Relaxed point defects in RhNiAs (Pnma)

Each is one defect in a periodic cell, named by the atoms that it adds and removes. Nearby atoms may have rearranged, and its site needn't be the most stable one. Unless it was free, the lattice is the bulk crystal's, which may come from another functional.

One interstitial He atom (As16HeNi16Rh16), relaxed in r2SCAN with the lattice free:
49
Lattice="6.2401 0 7.0812 6.1041 0 -6.9622 -6.1721 7.3452 -0.0595" pbc="T T T"
As 4.584 0.932 -6.087
Rh -0.262 6.427 -4.664
As 1.565 4.617 -4.433
Ni 3.876 0.912 -3.947
Ni 3.882 4.469 -3.912
Ni 2.266 2.737 -3.047
Ni 2.275 6.427 -3.017
As 4.589 2.706 -2.566
As -1.577 6.427 -2.584
As 4.576 6.427 -2.596
Rh 0.239 4.608 -2.365
Rh 6.411 0.901 -2.306
Rh -2.742 4.582 -1.201
Rh 3.43 0.927 -1.141
Rh 9.499 0.945 -1.067
Rh 3.327 4.564 -1.126
As 1.528 2.714 -0.914
As 7.701 2.795 -0.854
As 1.497 6.427 -0.889
Ni -0.776 2.731 -0.492
Ni 5.396 2.778 -0.433
Ni -0.807 6.427 -0.358
Ni 5.268 6.427 -0.407
Ni 0.739 0.949 0.427
Ni 0.869 4.565 0.414
Ni 7.041 0.944 0.473
Ni 6.911 4.56 0.486
As 4.754 1.03 0.928
As -1.418 4.479 0.868
As 4.652 4.577 0.934
Rh -3.699 6.427 0.876
Rh 2.825 2.724 1.169
Rh 8.997 2.785 1.229
Rh 2.841 6.427 1.164
He -2.201 6.427 2.023
Rh -0.142 2.735 2.369
Rh 6.031 2.774 2.429
Rh 0.045 6.427 2.404
As 1.633 0.891 2.589
As 1.651 4.56 2.602
As 7.823 0.949 2.661
Ni 3.95 1.039 3.11
Ni 3.944 4.597 3.075
Ni 2.334 2.771 3.975
Ni 2.378 6.427 3.961
As 4.657 2.803 4.456
Rh 0.27 4.588 4.64
Rh 6.442 0.921 4.7
As 1.409 6.427 5.979
